Relaxed structures from a DFT study of the aqueous oxidation of the Si-Si bond of SiH2(OH)-Si(OH)3 (a cluster model of silicon) by peracetic acid; 3 further explicit waters, multistep oxidation

They can include metastable forms and fragments. Learned potentials proposed many of the starting structures.

The reactants' complex (2 C, 16 H, 10 O and 2 Si atoms, singlet), relaxed in B3LYP-D4 in a continuum of water:
30
pbc="F F F"
O -2.706 -0.865 -0.102
Si -1.748 -0.685 -1.451
Si -0.894 1.505 -1.671
O -0.688 2.222 -0.199
O 0.497 1.492 -2.538
O -1.964 2.516 -2.42
O 0.315 -0.175 2.938
O 0.272 -1.48 2.356
C 1.05 -1.606 1.264
C 1.067 -3.021 0.781
O 1.666 -0.678 0.774
O 1.703 2.088 0.944
O 2.313 -0.397 -1.928
O -1.841 0.872 1.859
H 1.714 1.117 1.086
H -2.597 -1.043 -2.618
H -0.619 -1.654 -1.417
H 0.228 2.231 0.206
H 1.188 0.804 -2.331
H -2.333 2.241 -3.273
H -0.528 0.244 2.571
H 0.175 -3.572 1.107
H 1.961 -3.506 1.207
H 1.151 -3.024 -0.313
H 1.681 2.477 1.832
H -1.511 1.526 1.193
H 2.175 -0.581 -0.974
H 3.223 -0.069 -1.992
H -2.476 -0.319 0.685
H -2.473 1.343 2.425

The products' complex (2 C, 16 H, 10 O and 2 Si atoms, singlet), relaxed in B3LYP-D4 in a continuum of water:
30
pbc="F F F"
O 2.661 2.25 1.058
Si 1.485 2.29 2.209
Si -0.815 0.946 0.536
O -0.86 2.087 -0.631
O -0.307 -0.502 -0.063
O -2.301 0.711 1.14
O 0.17 1.426 1.743
O -1.795 -2.651 -0.444
C -3.083 -2.529 -0.179
C -3.879 -3.765 -0.473
O -3.58 -1.494 0.266
O 1.695 2.479 -1.538
O 3.708 -0.112 0.429
O 1.867 -0.257 -1.619
H 3.105 1.369 0.881
H 1.963 1.69 3.473
H 1.116 3.71 2.37
H 0 2.336 -1.05
H 0.481 -0.505 -0.674
H -2.797 -0.084 0.814
H 2.169 2.59 -0.682
H -3.457 -4.615 0.087
H -4.931 -3.619 -0.204
H -3.794 -4.004 -1.545
H 2.005 3.189 -2.122
H 1.865 0.708 -1.824
H 3.103 -0.322 -0.321
H 3.534 -0.794 1.096
H -1.275 -1.806 -0.267
H 1.946 -0.72 -2.467

An intermediate (2 C, 16 H, 10 O and 2 Si atoms, singlet), relaxed in B3LYP-D4 in a continuum of water:
30
pbc="F F F"
O -1.609 -1.508 -0.462
Si -2.044 -0.156 -1.397
Si -0.377 1.479 -0.932
O -0.696 3.126 -0.958
O 1.063 1.049 -0.154
O 0.42 1.459 -2.494
O -1.321 1.159 0.629
O -0.733 1.38 1.958
C -0.601 0.234 2.627
C 0.02 0.448 3.976
O -0.935 -0.857 2.185
O 1.932 -1.316 0.832
O 1.412 -0.987 -3.094
O 0.739 -2.451 -1.11
H -1.422 -1.262 0.478
H -3.458 0.209 -1.104
H -2.032 -0.699 -2.785
H -1.238 3.431 -0.215
H 1.838 1.174 -0.723
H -0.128 1.764 -3.232
H 1.574 -0.416 0.616
H 0.157 1.512 4.205
H 0.996 -0.062 3.984
H -0.618 -0.025 4.737
H 1.273 -2.078 -0.304
H 1.509 -1.569 1.667
H 1.084 -0.062 -2.914
H 2.375 -0.911 -3.181
H -0.219 -2.176 -0.907
H 1.039 -1.889 -1.928
